Relaxed structures: P63/mmc NbSe2(0001) on Im-3m Mo(110)

5 cells of NbSe2(0001) on 8 of Mo(110), with [1-100] along [001]; the film is strained by +4.9% and +2.8% in the plane and −2.6% along its normal. The learned potential PET-MAD placed the film on the substrate, for up to three pairs of terminations. DFT then relaxed up to 6 Å on each side of the interface, with the rest of the substrate held and the rest of the film rigid, and the same atoms of each slab alone.

The interface (48 Mo, 10 Nb and 20 Se atoms), relaxed in r2SCAN+rVV10:
78
Lattice="-3.6359 -5.142 0 5.4539 -7.713 0 0 0 35.84" pbc="T T F"
Mo 2.726 -11.567 6.611
Mo -0.91 -8.996 6.611
Mo 1.817 -8.996 6.611
Mo 4.544 -8.996 6.611
Mo -1.819 -6.425 6.611
Mo 0.908 -6.425 6.611
Mo 3.635 -6.425 6.611
Mo -0.001 -3.854 6.611
Mo 0.909 -10.284 8.732
Mo 0 -7.713 8.732
Mo 2.727 -7.713 8.732
Mo -0.909 -5.142 8.732
Mo 1.818 -5.142 8.732
Mo -1.818 -2.571 8.732
Mo 0.909 -2.571 8.732
Mo 0 0 8.732
Mo 1.818 -8.998 10.957
Mo -1.818 -6.428 10.957
Mo 0.909 -6.428 10.957
Mo 3.636 -6.428 10.957
Mo -2.727 -3.856 10.957
Mo 0 -3.857 10.957
Mo 2.727 -3.857 10.957
Mo -0.909 -1.285 10.957
Mo 0.912 -10.28 13.184
Mo -0.002 -7.717 13.183
Mo 2.731 -7.708 13.169
Mo 5.447 -7.711 13.181
Mo -0.911 -5.138 13.172
Mo 1.821 -5.148 13.18
Mo -1.82 -2.574 13.182
Mo 0.913 -2.571 13.171
Mo 2.718 -11.563 15.416
Mo -0.9 -9 15.414
Mo 1.815 -9.005 15.399
Mo 4.547 -8.988 15.381
Mo -1.831 -6.422 15.377
Mo 0.92 -6.423 15.38
Mo 3.65 -6.407 15.429
Mo 0.012 -3.867 15.377
Mo -0.041 -7.733 17.532
Mo 2.743 -7.698 17.511
Mo -0.877 -5.138 17.479
Mo -1.823 -2.619 17.543
Mo 0.893 -2.546 17.48
Mo 0.932 -10.237 17.598
Mo 1.803 -5.176 17.665
Mo -0.015 -0.023 17.654
Se 2.418 -11.088 19.8
Se -0.383 -9.105 19.8
Se -0.074 -5.465 19.889
Se 0.306 -1.868 19.883
Se 2.786 -7.605 20.014
Nb 4.911 -7.686 21.497
Nb -1.271 -7.196 21.503
Nb 1.998 -5.625 21.495
Nb -0.94 -3.575 21.494
Nb 1.592 -9.285 21.585
Se 2.476 -11.16 23.113
Se -0.471 -9.078 23.115
Se 2.831 -7.534 23.123
Se -0.083 -5.471 23.082
Se 0.29 -1.883 23.081
Se 3.642 -9.472 26.06
Se 0.734 -7.415 26.06
Se 4.006 -5.873 26.06
Se -2.175 -5.359 26.06
Se 1.097 -3.816 26.06
Nb 1.581 -9.306 27.659
Nb 4.853 -7.764 27.659
Nb -1.328 -7.25 27.659
Nb 1.944 -5.707 27.659
Nb -0.965 -3.65 27.659
Se 3.644 -9.475 29.277
Se 0.735 -7.418 29.277
Se 4.008 -5.875 29.277
Se -2.173 -5.361 29.277
Se 1.099 -3.818 29.277

The strained slab of P63/mmc NbSe2(0001) alone (10 Nb and 20 Se atoms), relaxed in r2SCAN+rVV10:
30
Lattice="-3.6359 -5.142 0 5.4539 -7.713 0 0 0 22.4" pbc="T T F"
Se 2.484 -11.117 6.462
Se -0.424 -9.059 6.464
Se 2.849 -7.517 6.464
Se -0.06 -5.461 6.463
Se 0.302 -1.862 6.463
Nb 1.645 -9.226 8.096
Nb 4.919 -7.683 8.096
Nb -1.267 -7.165 8.096
Nb 2.007 -5.624 8.096
Nb -0.903 -3.57 8.096
Se 2.485 -11.121 9.707
Se -0.423 -9.063 9.705
Se 2.85 -7.521 9.705
Se -0.06 -5.465 9.706
Se 0.302 -1.867 9.706
Se 3.648 -9.451 12.651
Se 0.74 -7.394 12.651
Se 4.012 -5.852 12.651
Se -2.169 -5.337 12.651
Se 1.103 -3.795 12.651
Nb 1.587 -9.285 14.249
Nb 4.859 -7.743 14.249
Nb -1.322 -7.228 14.249
Nb 1.95 -5.686 14.249
Nb -0.959 -3.629 14.249
Se 3.65 -9.453 15.867
Se 0.741 -7.397 15.867
Se 4.014 -5.854 15.867
Se -2.167 -5.34 15.867
Se 1.105 -3.797 15.867
